Relaxed structures from a DFT study of an adatom of Bi on free-standing monolayer GaSe

They can include metastable forms and reference structures, such as a clean host or a free molecule. Learned potentials proposed many of the starting structures, and made any amorphous part.

A slab (BiGa72Se72, charge -1), relaxed in r2SCAN+rVV10:
145
Lattice="22.5035 0 0 -11.2517 19.4886 0 0 0 21" pbc="T T F"
Se 5.613 5.39 7.25
Se 9.376 5.391 7.246
Se 3.742 8.64 7.219
Se 7.497 8.634 7.206
Se 11.258 8.636 7.21
Se -0.007 8.679 7.216
Se 15.018 8.67 7.2
Se -5.619 11.929 7.237
Se -1.873 11.932 7.24
Se 1.873 11.926 7.209
Se 5.62 11.896 7.204
Se 9.378 11.893 7.201
Se 13.142 11.909 7.193
Se 7.495 15.147 7.204
Se 3.754 15.179 7.239
Se 11.27 15.156 7.212
Se 3.711 2.161 7.305
Se 7.495 2.166 7.281
Se 11.283 2.166 7.311
Se 1.86 5.388 7.264
Se 13.133 5.38 7.262
Se -3.746 8.664 7.263
Se -7.51 15.188 7.265
Se -3.748 15.187 7.253
Se 0.015 15.191 7.267
Se -9.421 18.434 7.335
Se -5.64 18.426 7.282
Se -1.86 18.428 7.283
Se 1.919 18.434 7.321
Se -0.069 2.177 7.442
Se 15.07 2.176 7.419
Se -1.882 5.387 7.402
Se 16.893 5.383 7.396
Se 18.762 2.13 7.548
Se 9.321 18.427 7.517
Se 5.707 18.451 7.513
Ga 7.499 0.004 8.439
Ga 5.601 3.237 8.438
Ga 9.381 3.241 8.436
Ga 0.032 6.536 8.424
Ga 3.734 6.48 8.403
Ga 7.494 6.479 8.391
Ga 11.255 6.479 8.397
Ga 14.973 6.529 8.406
Ga 5.623 9.728 8.363
Ga 9.376 9.724 8.357
Ga 13.132 9.743 8.353
Ga -5.629 9.758 8.394
Ga -1.867 9.762 8.402
Ga 1.878 9.757 8.366
Ga -7.509 13.002 8.385
Ga -3.747 13.016 8.399
Ga 0.012 13.009 8.393
Ga 3.757 12.998 8.371
Ga 7.499 12.984 8.363
Ga 11.259 12.98 8.354
Ga 9.376 16.15 8.428
Ga 13.102 16.246 8.441
Ga -5.627 16.257 8.425
Ga -1.869 16.257 8.425
Ga 1.903 16.253 8.445
Ga 3.733 0.004 8.47
Ga 11.273 0.002 8.466
Ga 13.154 3.247 8.498
Ga 1.855 3.257 8.52
Ga -3.746 6.534 8.501
Ga 5.645 16.189 8.453
Ga 15.016 0.005 8.568
Ga 22.494 0.007 8.591
Ga 16.908 3.257 8.664
Ga 20.602 3.268 8.686
Ga 18.775 0.024 8.87
Ga 3.739 6.481 10.835
Ga 7.493 6.481 10.822
Ga 11.246 6.484 10.828
Ga 0.082 6.627 10.84
Ga 14.924 6.616 10.819
Ga 5.624 9.722 10.792
Ga 9.372 9.717 10.786
Ga -5.639 9.787 10.829
Ga -1.858 9.792 10.836
Ga 1.895 9.784 10.796
Ga 13.12 9.759 10.783
Ga 11.28 12.931 10.783
Ga -3.747 13.023 10.829
Ga 0.015 13.011 10.824
Ga 3.748 12.974 10.802
Ga 7.496 12.956 10.796
Ga 14.993 13.001 10.816
Ga 9.432 16.013 10.834
Ga 3.738 0 10.902
Ga 7.498 0.003 10.869
Ga 5.588 3.24 10.869
Ga 9.375 3.242 10.867
Ga 13.163 3.248 10.932
Ga -3.745 6.599 10.924
Ga 5.605 16.136 10.868
Ga 1.897 16.237 10.881
Ga 13.108 16.225 10.878
Ga -5.625 16.254 10.855
Ga -1.872 16.255 10.856
Ga 0.012 19.486 10.898
Ga 1.765 3.231 10.958
Ga 3.768 19.458 10.99
Ga 11.224 19.459 11.017
Ga -1.921 3.406 11.137
Ga 16.85 3.369 11.111
Ga 7.585 19.457 11.364
Se 9.384 11.869 11.936
Se 7.488 2.171 12.02
Se 11.246 2.172 12.047
Se 5.623 5.419 12
Se 9.367 5.42 11.998
Se 1.881 5.455 12.038
Se 13.115 5.454 12.024
Se 16.763 5.662 12.033
Se 3.751 8.667 11.96
Se 7.499 8.65 11.96
Se 11.252 8.663 11.952
Se -3.752 8.778 12.025
Se 0.046 8.773 12.003
Se 14.967 8.751 11.995
Se -5.629 11.949 11.979
Se 1.886 11.918 11.975
Se 5.622 11.872 11.95
Se 13.136 11.884 11.966
Se -1.867 11.955 11.986
Se 11.314 15.005 12.025
Se -7.493 15.149 11.997
Se 3.726 15.071 12.027
Se 7.502 15.054 12.019
Se -3.748 15.172 12.008
Se -0.002 15.159 12.004
Se -5.618 18.407 12.034
Se -1.883 18.41 12.031
Se 3.725 2.17 12.052
Se -1.759 5.687 12.061
Se 9.529 18.057 12.065
Se 5.54 18.207 12.097
Se -9.343 18.373 12.083
Se 1.847 18.383 12.085
Se -0.095 2.139 12.213
Se 14.991 2.155 12.167
Se 18.7 3.256 12.689
Bi 19.241 0.924 13.807

A slab (BiGa72Se72, charge -1, net moment 2 μB), relaxed in r2SCAN+rVV10:
145
Lattice="22.5035 0 0 -11.2517 19.4886 0 0 0 21" pbc="T T F"
Se 1.863 5.375 7.244
Se 5.618 5.393 7.238
Se 9.378 5.395 7.241
Se 13.129 5.384 7.248
Se 3.737 8.633 7.212
Se 7.496 8.635 7.202
Se 11.256 8.638 7.209
Se -3.753 8.666 7.226
Se -0.013 8.663 7.196
Se 15.014 8.667 7.195
Se -5.619 11.92 7.219
Se -1.874 11.921 7.217
Se 1.867 11.902 7.193
Se 5.619 11.889 7.191
Se 9.38 11.889 7.185
Se 13.139 11.909 7.183
Se 3.734 15.148 7.188
Se 7.508 15.138 7.167
Se -7.495 15.174 7.229
Se -3.742 15.177 7.228
Se 0.009 15.178 7.234
Se 11.271 15.153 7.196
Se -5.621 18.42 7.25
Se 3.719 2.165 7.291
Se 7.506 2.166 7.262
Se 11.294 2.17 7.295
Se -1.897 5.387 7.349
Se -9.383 18.42 7.27
Se -1.856 18.425 7.256
Se 1.902 18.431 7.268
Se 5.648 18.413 7.348
Se 9.372 18.42 7.334
Se 18.745 2.133 7.423
Se -0.065 2.162 7.373
Se 15.097 2.202 7.446
Se 16.889 5.361 7.42
Ga 13.132 9.747 8.349
Ga 3.745 12.984 8.349
Ga 7.501 12.983 8.34
Ga 11.256 12.983 8.342
Ga 7.51 0.001 8.414
Ga 11.276 -0.001 8.437
Ga 5.615 3.239 8.419
Ga 9.39 3.241 8.421
Ga 0.011 6.51 8.393
Ga 3.731 6.471 8.39
Ga 7.495 6.481 8.385
Ga 11.258 6.481 8.392
Ga 14.97 6.524 8.397
Ga -5.624 9.75 8.38
Ga -1.875 9.749 8.378
Ga 1.862 9.737 8.358
Ga 5.617 9.725 8.355
Ga 9.373 9.728 8.352
Ga -7.504 12.997 8.365
Ga -3.745 13.006 8.377
Ga 0.009 12.998 8.369
Ga 1.898 16.249 8.396
Ga 5.629 16.189 8.36
Ga 9.377 16.206 8.364
Ga 13.122 16.243 8.394
Ga -5.62 16.25 8.394
Ga -1.866 16.252 8.397
Ga -7.503 19.482 8.429
Ga 1.83 3.236 8.469
Ga 13.158 3.256 8.488
Ga -3.741 6.54 8.47
Ga 3.767 19.476 8.492
Ga 11.252 19.474 8.491
Ga 20.575 3.24 8.635
Ga 16.987 3.225 8.695
Ga 7.518 19.457 8.663
Ga 7.514 -0.001 10.845
Ga 5.609 3.238 10.85
Ga 0.013 6.539 10.809
Ga 3.729 6.473 10.823
Ga 7.491 6.484 10.815
Ga 11.246 6.489 10.825
Ga 14.911 6.622 10.805
Ga 1.866 9.746 10.789
Ga 5.617 9.723 10.785
Ga 9.367 9.729 10.781
Ga -5.629 9.773 10.816
Ga -1.867 9.772 10.814
Ga 13.112 9.779 10.779
Ga -7.504 13 10.796
Ga -3.743 13.012 10.807
Ga 0.013 13.002 10.799
Ga 3.739 12.97 10.78
Ga 7.499 12.97 10.773
Ga 11.26 12.969 10.771
Ga 5.61 16.143 10.776
Ga 9.4 16.145 10.783
Ga -5.617 16.248 10.826
Ga -1.864 16.25 10.828
Ga 1.9 16.24 10.833
Ga 13.127 16.227 10.829
Ga 1.797 3.235 10.904
Ga 9.386 3.242 10.852
Ga 13.165 3.261 10.919
Ga -3.722 6.581 10.889
Ga -11.218 19.445 10.921
Ga -7.489 19.479 10.86
Ga 0.024 19.484 10.869
Ga 3.777 19.461 10.913
Ga 18.963 0.247 11.136
Ga 20.366 3.022 11.11
Ga 16.949 3.38 11.179
Se 3.741 8.657 11.949
Se 11.247 8.674 11.945
Se 5.622 11.885 11.93
Se 9.377 11.889 11.928
Se 5.623 18.263 11.912
Se 3.736 2.16 12.014
Se 7.501 2.164 12.003
Se 11.256 2.167 12.031
Se 1.861 5.429 12.01
Se 5.619 5.414 11.987
Se 9.366 5.42 11.988
Se -1.82 5.503 11.958
Se 13.114 5.457 12.027
Se 16.766 5.687 12.011
Se 0.011 8.704 11.975
Se 7.495 8.656 11.953
Se -3.746 8.758 12.012
Se 14.961 8.761 11.983
Se -5.626 11.942 11.959
Se -1.864 11.941 11.962
Se 1.877 11.9 11.953
Se 13.122 11.918 11.951
Se -7.489 15.148 11.971
Se 3.741 15.092 11.975
Se 7.504 15.1 11.955
Se 11.275 15.084 11.964
Se -3.741 15.166 11.98
Se 0.01 15.157 11.971
Se 9.502 18.208 12.015
Se -9.316 18.362 12.036
Se -5.602 18.401 12.005
Se -1.867 18.404 12.005
Se 1.872 18.383 12.04
Se -0.031 2.112 12.114
Se 15.017 2.149 12.115
Se 18.647 3.317 13.004
Bi 18.559 0.825 13.833

A slab (BiGa72Se72, charge -1, net moment 2 μB), relaxed in HSE06:
145
Lattice="22.6561 0 0 -11.328 19.6207 0 0 0 21" pbc="T T F"
Se 3.755 2.252 6.617
Se -5.612 18.476 6.617
Se 7.545 2.176 6.699
Se 11.333 2.179 6.712
Se 15.114 2.179 6.734
Se 18.893 2.182 6.745
Se 16.998 5.45 6.742
Se 1.878 5.457 6.737
Se 5.668 5.469 6.713
Se 9.442 5.455 6.712
Se 13.222 5.454 6.726
Se -3.775 8.721 6.747
Se -0.002 8.723 6.739
Se 3.776 8.73 6.728
Se 7.558 8.735 6.723
Se 11.332 8.729 6.734
Se 15.107 8.725 6.742
Se -1.887 11.987 6.74
Se 1.892 11.993 6.737
Se 5.673 12.001 6.742
Se 9.447 12.008 6.741
Se 13.224 12 6.745
Se -3.775 15.248 6.737
Se 0.008 15.256 6.729
Se 3.79 15.263 6.742
Se -1.87 18.525 6.713
Se 1.904 18.528 6.723
Se 5.683 18.528 6.741
Se 0.005 2.143 6.813
Se -1.883 5.44 6.752
Se -5.67 11.999 6.752
Se -7.581 15.283 6.812
Se 7.575 15.274 6.772
Se 11.356 15.296 6.825
Se 9.485 18.537 6.825
Se -9.388 18.56 6.793
Ga 5.631 3.257 7.837
Ga -3.804 19.598 7.837
Ga 18.893 0.006 7.914
Ga 3.927 0.087 7.892
Ga -1.88 3.261 7.921
Ga 1.918 3.265 7.888
Ga 9.429 3.263 7.853
Ga 13.215 3.268 7.873
Ga 17.003 3.266 7.893
Ga -3.769 6.537 7.897
Ga 0.004 6.542 7.897
Ga 3.777 6.541 7.874
Ga 7.551 6.546 7.868
Ga 11.326 6.54 7.873
Ga 15.106 6.542 7.887
Ga -5.664 9.818 7.897
Ga -1.884 9.812 7.895
Ga 1.89 9.811 7.887
Ga 5.668 9.813 7.882
Ga 9.442 9.824 7.884
Ga 13.218 9.822 7.893
Ga -7.556 13.091 7.921
Ga -3.772 13.082 7.897
Ga 0.001 13.081 7.887
Ga 3.781 13.083 7.891
Ga 7.562 13.087 7.905
Ga 11.339 13.089 7.914
Ga -5.653 16.379 7.888
Ga -1.887 16.351 7.874
Ga 1.893 16.352 7.882
Ga 5.675 16.355 7.905
Ga 0.005 19.617 7.868
Ga 3.789 19.616 7.883
Ga -9.425 16.433 8.008
Ga 9.454 16.358 7.965
Ga -11.249 19.591 8.008
Ga 5.621 3.227 10.295
Ga 9.424 3.261 10.308
Ga 13.209 3.267 10.329
Ga 16.997 3.265 10.349
Ga 3.78 6.533 10.33
Ga 7.543 6.535 10.323
Ga 11.322 6.536 10.329
Ga 15.103 6.54 10.343
Ga 1.89 9.807 10.344
Ga 5.664 9.805 10.338
Ga 9.433 9.81 10.339
Ga 13.214 9.817 10.349
Ga -0.002 13.083 10.344
Ga 3.775 13.079 10.347
Ga -1.892 16.358 10.33
Ga 1.884 16.353 10.338
Ga -3.835 19.605 10.295
Ga -0.009 19.615 10.323
Ga 3.772 19.615 10.339
Ga 1.92 3.249 10.35
Ga -1.883 3.259 10.374
Ga -3.771 6.537 10.354
Ga 0.005 6.536 10.352
Ga -5.664 9.816 10.354
Ga -1.885 9.812 10.351
Ga -7.559 13.09 10.374
Ga -3.777 13.087 10.352
Ga 7.551 13.078 10.361
Ga 11.32 13.078 10.366
Ga 9.437 16.348 10.422
Ga -5.666 16.388 10.35
Ga 5.662 16.351 10.361
Ga -7.692 19.54 10.354
Ga 7.546 19.615 10.366
Ga -9.462 16.409 10.481
Ga -11.288 19.572 10.48
Se 7.537 2.171 11.44
Se 0.014 2.195 11.523
Se 3.786 2.169 11.499
Se 11.317 2.18 11.469
Se 15.095 2.179 11.486
Se 18.87 2.182 11.519
Se 5.667 5.434 11.458
Se 9.435 5.44 11.469
Se 13.21 5.447 11.484
Se -1.887 5.454 11.511
Se 1.896 5.451 11.489
Se 16.988 5.45 11.498
Se -3.775 8.721 11.501
Se 0.003 8.722 11.501
Se 3.778 8.715 11.488
Se 7.55 8.711 11.486
Se 11.323 8.713 11.486
Se 15.102 8.717 11.498
Se -5.66 11.99 11.512
Se -1.885 11.992 11.501
Se 1.886 11.989 11.494
Se 5.657 11.981 11.498
Se 9.43 11.971 11.509
Se 13.213 11.981 11.519
Se 7.528 15.246 11.532
Se -7.532 15.265 11.524
Se -3.771 15.267 11.489
Se -0.003 15.265 11.488
Se 3.765 15.259 11.498
Se -5.669 18.545 11.499
Se -1.901 18.541 11.457
Se 1.879 18.533 11.486
Se 5.642 18.531 11.509
Se 11.305 15.219 11.569
Se 9.392 18.531 11.569
Se -9.564 18.459 11.842
Bi 11.427 17.5 14.383

A slab (BiGa72Se72, charge -1), relaxed in HSE06:
145
Lattice="22.6561 0 0 -11.328 19.6207 0 0 0 21" pbc="T T F"
Se 5.65 5.427 7.243
Se 9.439 5.427 7.238
Se -0.007 8.735 7.211
Se 3.766 8.699 7.212
Se 7.547 8.693 7.198
Se 11.334 8.695 7.2
Se 15.12 8.727 7.193
Se -5.657 12.009 7.226
Se -1.885 12.012 7.232
Se 1.887 12.006 7.203
Se 5.658 11.978 7.2
Se 9.44 11.975 7.194
Se 13.23 11.99 7.184
Se -3.773 15.29 7.244
Se 3.781 15.282 7.24
Se 7.545 15.253 7.213
Se 11.344 15.26 7.211
Se 3.733 2.177 7.304
Se 7.544 2.18 7.274
Se 11.359 2.18 7.304
Se 1.871 5.422 7.264
Se 13.222 5.417 7.255
Se -3.771 8.72 7.257
Se -7.561 15.29 7.256
Se 0.016 15.294 7.26
Se -9.487 18.559 7.334
Se -5.68 18.552 7.275
Se -1.873 18.553 7.276
Se 1.933 18.559 7.319
Se -0.073 2.19 7.443
Se 15.171 2.19 7.418
Se -1.896 5.421 7.397
Se 17.007 5.419 7.388
Se 5.747 18.576 7.511
Se 9.382 18.552 7.512
Se 18.886 2.14 7.553
Ga 5.66 9.795 8.35
Ga 9.439 9.791 8.342
Ga 13.221 9.808 8.337
Ga 11.334 13.068 8.34
Ga 7.549 0.004 8.425
Ga 5.639 3.26 8.425
Ga 9.444 3.262 8.421
Ga 3.76 6.525 8.392
Ga 7.544 6.524 8.376
Ga 11.331 6.524 8.381
Ga 0.028 6.577 8.415
Ga 15.077 6.572 8.395
Ga -5.667 9.823 8.379
Ga -1.88 9.827 8.388
Ga 1.889 9.822 8.354
Ga -7.559 13.09 8.368
Ga -3.773 13.103 8.383
Ga 0.012 13.097 8.379
Ga 3.781 13.086 8.361
Ga 7.55 13.071 8.355
Ga 9.442 16.266 8.425
Ga -5.666 16.367 8.409
Ga -1.882 16.367 8.41
Ga 1.914 16.363 8.435
Ga 13.192 16.355 8.429
Ga 3.757 0.003 8.459
Ga 11.349 0.002 8.453
Ga 1.863 3.276 8.512
Ga 13.241 3.269 8.485
Ga -3.772 6.574 8.49
Ga 5.68 16.305 8.453
Ga 15.121 0.003 8.562
Ga 22.641 0.004 8.586
Ga 17.02 3.281 8.655
Ga 20.737 3.289 8.68
Ga 18.902 0.016 8.87
Ga 3.766 6.528 10.848
Ga 7.544 6.526 10.832
Ga 11.322 6.53 10.838
Ga 15.029 6.661 10.833
Ga 1.906 9.849 10.809
Ga 5.661 9.79 10.804
Ga 9.436 9.784 10.796
Ga 13.209 9.825 10.792
Ga -5.677 9.853 10.838
Ga -1.872 9.859 10.847
Ga 7.548 13.043 10.812
Ga 11.356 13.017 10.795
Ga -3.773 13.11 10.838
Ga 0.013 13.099 10.835
Ga 3.773 13.062 10.817
Ga 15.097 13.088 10.825
Ga 3.765 -0.002 10.916
Ga 7.549 0.002 10.881
Ga 5.631 3.262 10.882
Ga 9.438 3.265 10.877
Ga 13.246 3.272 10.943
Ga -3.771 6.643 10.938
Ga 0.077 6.67 10.856
Ga 9.5 16.128 10.858
Ga 1.908 16.346 10.896
Ga 5.641 16.253 10.894
Ga 13.2 16.332 10.89
Ga -5.662 16.363 10.865
Ga -1.885 16.364 10.866
Ga 0.01 19.617 10.91
Ga 1.788 3.254 10.974
Ga 3.796 19.586 11.009
Ga 11.298 19.586 11.036
Ga 16.959 3.401 11.126
Ga -1.933 3.43 11.155
Ga 7.641 19.584 11.394
Se 9.449 11.948 11.943
Se 7.541 2.185 12.025
Se 1.895 5.494 12.044
Se 5.662 5.457 12.005
Se 9.431 5.458 12
Se 13.202 5.493 12.027
Se 16.877 5.703 12.047
Se 3.777 8.727 11.966
Se 7.551 8.71 11.964
Se 11.328 8.723 11.955
Se -3.778 8.839 12.03
Se 0.044 8.833 12.01
Se 15.068 8.812 11.999
Se -5.666 12.029 11.982
Se -1.882 12.036 11.99
Se 1.896 11.998 11.981
Se 5.659 11.952 11.958
Se 13.226 11.963 11.969
Se 11.395 15.104 12.032
Se -7.541 15.249 12.002
Se 3.747 15.171 12.038
Se 7.554 15.154 12.029
Se -3.774 15.273 12.011
Se -0.005 15.26 12.01
Se -5.654 18.529 12.038
Se -1.897 18.533 12.036
Se 3.758 2.183 12.06
Se 11.318 2.187 12.052
Se -1.775 5.725 12.073
Se 9.601 18.177 12.093
Se 5.572 18.331 12.123
Se -9.402 18.494 12.089
Se 1.855 18.507 12.091
Se -0.083 2.16 12.212
Se 15.087 2.175 12.169
Se 18.827 3.281 12.688
Bi 19.407 0.954 13.816

A slab (BiGa72Se72, charge -2, net moment 1 μB), relaxed in r2SCAN+rVV10:
145
Lattice="22.5035 0 0 -11.2517 19.4886 0 0 0 21" pbc="T T F"
Se 0.048 2.131 7.223
Se -1.893 5.432 7.237
Se 3.797 2.155 7.278
Se 7.563 2.159 7.303
Se 1.878 5.397 7.269
Se 5.644 5.408 7.275
Se 9.399 5.402 7.321
Se -3.761 8.65 7.306
Se -0.004 8.654 7.277
Se 3.753 8.658 7.279
Se 7.507 8.66 7.289
Se 11.256 8.65 7.311
Se 15.005 8.666 7.289
Se -5.619 11.902 7.31
Se -1.865 11.913 7.298
Se 1.875 11.905 7.294
Se 5.631 11.919 7.312
Se 9.367 11.927 7.309
Se 13.121 11.928 7.288
Se -7.488 15.158 7.302
Se -3.722 15.158 7.31
Se 11.244 15.187 7.303
Se -9.354 18.398 7.294
Se -5.583 18.398 7.288
Se -1.818 18.407 7.339
Se 11.339 2.162 7.393
Se 13.139 5.368 7.354
Se 0.039 15.174 7.354
Se 3.77 15.18 7.407
Se 7.476 15.192 7.364
Se 18.763 2.202 7.541
Se 1.955 18.439 7.474
Se 9.33 18.476 7.489
Se 16.874 5.309 7.612
Se 5.684 18.456 7.585
Se 15.159 2.183 7.743
Ga 1.874 3.214 8.42
Ga 5.662 3.239 8.436
Ga -0.03 6.463 8.425
Ga 3.744 6.479 8.425
Ga 7.508 6.491 8.449
Ga -1.875 9.733 8.447
Ga 1.863 9.727 8.441
Ga 5.623 9.743 8.447
Ga 13.131 9.76 8.446
Ga -7.474 19.479 8.438
Ga 0.044 0.034 8.499
Ga 9.428 3.238 8.492
Ga -1.731 3.304 8.546
Ga -3.696 6.497 8.519
Ga 11.274 6.482 8.488
Ga 14.962 6.527 8.514
Ga 16.88 9.728 8.473
Ga 9.375 9.752 8.453
Ga -7.498 12.992 8.453
Ga -3.738 12.987 8.46
Ga 0.013 12.987 8.472
Ga 3.743 12.976 8.484
Ga 7.495 13.021 8.488
Ga 11.246 13.023 8.455
Ga -5.607 16.239 8.455
Ga -1.851 16.24 8.492
Ga -9.372 16.25 8.463
Ga 9.372 16.264 8.51
Ga -3.715 19.483 8.463
Ga 11.285 0.003 8.56
Ga 13.17 3.257 8.643
Ga 1.898 16.25 8.577
Ga 5.637 16.255 8.633
Ga 3.805 19.455 8.787
Ga 18.774 0.094 8.879
Ga 17.082 3.21 9.001
Ga 0.124 0.004 10.934
Ga 1.88 3.216 10.857
Ga 5.654 3.24 10.864
Ga 9.398 3.241 10.924
Ga -0.106 6.374 10.858
Ga -3.725 6.492 10.944
Ga 3.727 6.474 10.854
Ga 7.491 6.493 10.879
Ga 11.25 6.495 10.922
Ga 14.88 6.633 10.914
Ga -1.877 9.726 10.88
Ga 1.83 9.673 10.87
Ga 5.615 9.735 10.878
Ga 16.877 9.73 10.909
Ga 9.365 9.756 10.882
Ga 13.103 9.805 10.877
Ga 3.698 12.914 10.908
Ga -7.499 12.99 10.883
Ga -3.744 12.98 10.89
Ga -0.003 12.964 10.904
Ga 7.49 13.021 10.921
Ga 11.24 13.032 10.886
Ga -9.363 16.24 10.898
Ga -5.612 16.235 10.887
Ga -1.871 16.227 10.924
Ga 9.381 16.271 10.927
Ga -7.452 19.479 10.87
Ga -3.735 19.48 10.894
Ga 20.553 2.91 10.954
Ga 1.871 16.22 11.01
Ga -0.018 19.478 10.987
Ga 13.14 3.251 11.065
Ga 5.575 16.22 11.064
Ga 19.193 0.768 11.235
Ga 3.776 19.402 11.215
Ga 17.01 3.343 11.545
Se 3.8 2.161 12.01
Se 7.509 2.16 12.05
Se -1.92 5.246 12.037
Se 1.862 5.394 11.994
Se 5.615 5.407 12.02
Se -0.033 8.576 12.011
Se 3.74 8.634 12.02
Se 7.494 8.657 12.035
Se 11.24 8.688 12.037
Se -5.624 11.911 12.042
Se -1.88 11.889 12.047
Se 9.378 11.911 12.043
Se 13.107 11.952 12.043
Se -7.48 15.145 12.04
Se -5.596 18.396 12.045
Se 0.131 2.143 12.118
Se 9.354 5.423 12.058
Se 16.753 5.743 12.095
Se -3.73 8.689 12.072
Se 14.94 8.781 12.086
Se 1.83 11.813 12.057
Se 5.618 11.879 12.052
Se 3.687 15.001 12.119
Se -3.756 15.138 12.056
Se -0.033 15.107 12.095
Se 7.531 15.143 12.123
Se 11.271 15.162 12.067
Se -9.26 18.38 12.071
Se -1.915 18.385 12.095
Se 9.539 18.4 12.058
Se 11.212 2.164 12.152
Se 13.093 5.47 12.151
Se 1.754 18.362 12.201
Se 14.934 2.149 12.289
Se 5.273 18.078 12.517
Se 18.221 3.347 13.62
Bi 18.327 0.709 13.777

A slab (BiGa72Se72, charge -2, net moment 1 μB), relaxed in r2SCAN+rVV10:
145
Lattice="22.5035 0 0 -11.2517 19.4886 0 0 0 21" pbc="T T F"
Se 0.068 2.098 6.632
Se -1.894 5.508 6.623
Se 3.779 2.16 6.768
Se 7.528 2.163 6.777
Se 11.28 2.154 6.788
Se 1.87 5.405 6.754
Se 5.641 5.411 6.764
Se 9.403 5.411 6.788
Se 13.163 5.42 6.796
Se -3.755 8.671 6.8
Se 0.015 8.687 6.767
Se 3.762 8.667 6.764
Se 7.52 8.665 6.782
Se 11.271 8.662 6.8
Se 15.02 8.651 6.815
Se -5.62 11.918 6.801
Se -1.866 11.925 6.785
Se 1.893 11.93 6.78
Se 5.643 11.922 6.798
Se 9.389 11.919 6.805
Se 13.136 11.915 6.812
Se -7.496 15.159 6.805
Se -3.738 15.163 6.799
Se 0.022 15.172 6.806
Se 3.77 15.182 6.802
Se 7.521 15.177 6.814
Se 11.246 15.179 6.826
Se -9.376 18.394 6.804
Se -5.611 18.402 6.786
Se -1.851 18.408 6.799
Se 1.918 18.419 6.847
Se 15.048 2.159 6.86
Se 18.812 2.212 6.902
Se 16.902 5.367 6.889
Se 9.326 18.453 6.943
Se 5.678 18.465 6.962
Ga 3.754 0.003 7.938
Ga 7.516 0.002 7.943
Ga 1.832 3.208 7.89
Ga 5.639 3.24 7.929
Ga 9.409 3.236 7.941
Ga -0.051 6.476 7.886
Ga 3.74 6.483 7.908
Ga 7.513 6.489 7.931
Ga -1.868 9.746 7.935
Ga 5.632 9.742 7.934
Ga 1.883 9.752 7.928
Ga 0.013 12.998 7.947
Ga 3.762 13.014 7.949
Ga 11.278 0.005 7.972
Ga 0.017 0.054 7.972
Ga 13.16 3.247 7.971
Ga -1.667 3.376 7.993
Ga -3.698 6.478 7.957
Ga 11.288 6.484 7.952
Ga 15.038 6.478 7.994
Ga -5.612 9.747 7.967
Ga 9.393 9.745 7.951
Ga 13.149 9.739 7.964
Ga -7.488 12.999 7.966
Ga -3.74 12.996 7.954
Ga 7.514 13.014 7.964
Ga 11.26 13.009 7.969
Ga -5.617 16.246 7.955
Ga -1.86 16.247 7.959
Ga -9.368 16.251 7.975
Ga 1.899 16.252 7.981
Ga 5.647 16.252 7.998
Ga 9.374 16.265 8.017
Ga 15.017 0.035 8.071
Ga 16.939 3.202 8.143
Ga 18.771 0.151 8.184
Ga 1.771 3.208 10.327
Ga -0.071 6.43 10.323
Ga 3.732 6.475 10.337
Ga 3.748 0.012 10.37
Ga 7.508 0.005 10.375
Ga 11.27 0.007 10.405
Ga -0.008 0.06 10.413
Ga 20.28 3.126 10.408
Ga 5.622 3.238 10.358
Ga 9.41 3.237 10.371
Ga 13.227 3.231 10.397
Ga -3.7 6.469 10.401
Ga 7.508 6.484 10.362
Ga 11.288 6.479 10.384
Ga 15.044 6.465 10.423
Ga -5.61 9.742 10.396
Ga -1.862 9.737 10.367
Ga 1.87 9.733 10.357
Ga 5.627 9.732 10.365
Ga 9.392 9.739 10.381
Ga 13.152 9.737 10.396
Ga -7.488 12.999 10.397
Ga -3.739 12.993 10.386
Ga 0.009 12.989 10.379
Ga 3.75 12.992 10.38
Ga 7.512 13.003 10.396
Ga 11.264 13.001 10.4
Ga -5.619 16.249 10.387
Ga -1.864 16.246 10.39
Ga 1.892 16.245 10.414
Ga 5.634 16.225 10.42
Ga -9.372 16.257 10.405
Ga 9.377 16.256 10.444
Ga 15.009 0.035 10.508
Ga 17.101 3.144 10.611
Ga 18.749 0.11 10.654
Se -0.052 2.196 11.541
Se 3.735 2.182 11.492
Se 7.512 2.172 11.522
Se 11.277 2.178 11.536
Se 1.855 5.396 11.46
Se 5.622 5.412 11.505
Se 9.385 5.411 11.522
Se 0.011 8.638 11.49
Se 3.751 8.643 11.507
Se -3.731 8.673 11.533
Se 7.507 8.652 11.522
Se 11.263 8.655 11.538
Se -1.863 11.908 11.533
Se 1.88 11.894 11.529
Se 5.629 11.894 11.527
Se 9.387 11.899 11.545
Se 13.14 11.909 11.549
Se 0.002 15.148 11.545
Se -3.743 15.162 11.541
Se -9.362 18.421 11.542
Se -5.62 18.417 11.532
Se -1.878 18.41 11.543
Se -1.865 5.4 11.562
Se 13.141 5.41 11.562
Se 16.917 5.432 11.585
Se 15.018 8.666 11.559
Se -5.613 11.919 11.55
Se 3.748 15.126 11.567
Se 7.51 15.136 11.59
Se -7.486 15.164 11.553
Se 11.272 15.151 11.572
Se 5.583 18.326 11.64
Se 1.852 18.389 11.593
Se 9.427 18.391 11.619
Se 14.989 2.167 11.69
Se 18.541 1.935 12.292
Bi 17.207 0.824 14.377
